Relaxed surfaces of BeC2O6H2 (P4122)

Miller indices refer to the conventional cell with roughly a = 6.1 Å, c = 10.9 Å. A slab's termination, or an adsorbate's site, needn't be the most stable one. Unless it was free, the lattice is the bulk crystal's, which may come from another functional.

A (001) slab (4 Be, 8 C, 8 H and 24 O atoms), relaxed in r2SCAN+rVV10 with the first 20 atoms held:
44
Lattice="6.0044 0 0 0 6.0044 0 0 0 27.4285" pbc="T T F"
O 2.862 0.453 10.897
O 4.624 4.753 11.736
H 0.446 2.029 11.768
O 1.288 1.558 11.95
Be 3.694 0 12.217
O 1.288 4.446 12.484
O 4.624 1.251 12.699
H 0.446 3.975 12.666
O 2.862 5.551 13.537
C 1.799 4.869 13.621
C 4.869 1.799 13.808
O 5.551 2.862 13.892
O 1.251 4.624 14.73
H 3.975 0.446 14.762
O 4.446 1.288 14.945
Be 0 3.694 15.211
O 1.558 1.288 15.478
H 2.029 0.446 15.661
O 4.753 4.624 15.693
O 0.453 2.862 16.531
O 5.507 4.399 6.333
C 5.96 4.031 7.373
H 0.65 5.748 7.787
O 5.951 2.822 7.881
O 0.603 4.9 8.251
Be 0.23 2.525 9.297
O 1.301 1.45 9.7
O 3.85 4.231 9.679
H 3.29 5.024 9.83
O 5.547 3.142 10.568
C 4.675 4.068 10.68
C 1.813 1.153 10.811
C 1.153 1.813 16.617
C 4.068 4.675 16.749
O 3.142 5.547 16.861
H 5.024 3.29 17.598
O 1.45 1.301 17.728
O 4.231 3.85 17.749
Be 2.525 0.23 18.131
O 4.9 0.603 19.178
O 2.822 5.951 19.548
H 5.748 0.65 19.642
C 4.031 5.96 20.056
O 4.399 5.507 21.095
